Relaxed surfaces of Mg2NiTa2O8 (C2/m)

Miller indices refer to the conventional cell with roughly a = 10.3 Å, b = 6.2 Å, c = 5.2 Å, beta = 109.5°. A slab's termination, or an adsorbate's site, needn't be the most stable one. Unless it was free, the lattice is the bulk crystal's, which may come from another functional.

A (100) slab (6 Mg, 3 Ni, 24 O and 6 Ta atoms, net moment 6 μB), relaxed in r2SCAN:
39
Lattice="5.087 0 0 0 6.0486 0 0 0 28.6469" pbc="T T F"
Mg 1.929 0 8.042
O 1.002 1.582 8.402
O 1.002 4.467 8.402
O 3.772 0 8.494
O 3.743 3.024 8.53
Ni 1.972 3.024 9.445
Ta 4.548 1.523 9.571
Ta 4.548 4.526 9.571
O 0.251 0 10.584
O 0.281 3.024 10.61
O 2.918 1.596 10.707
O 2.918 4.453 10.707
Mg 1.985 0 11.635
Mg 2.508 3.024 12.221
O 1.572 1.411 13.125
O 1.572 4.638 13.125
O 4.257 0 13.296
O 4.245 3.024 13.329
Ni 2.544 0 14.323
Ta 0 1.525 14.323
Ta 0 4.524 14.323
O 0.842 3.024 15.318
O 0.83 0 15.351
O 3.515 1.411 15.522
O 3.515 4.638 15.522
Mg 2.579 3.024 16.426
Mg 3.102 0 17.012
O 2.169 1.596 17.94
O 2.169 4.453 17.94
O 4.806 3.024 18.037
O 4.836 0 18.063
Ta 0.539 1.523 19.076
Ta 0.539 4.526 19.076
Ni 3.115 3.024 19.202
O 1.344 3.024 20.117
O 1.315 0 20.152
O 4.085 1.582 20.245
O 4.085 4.467 20.245
Mg 3.158 0 20.605
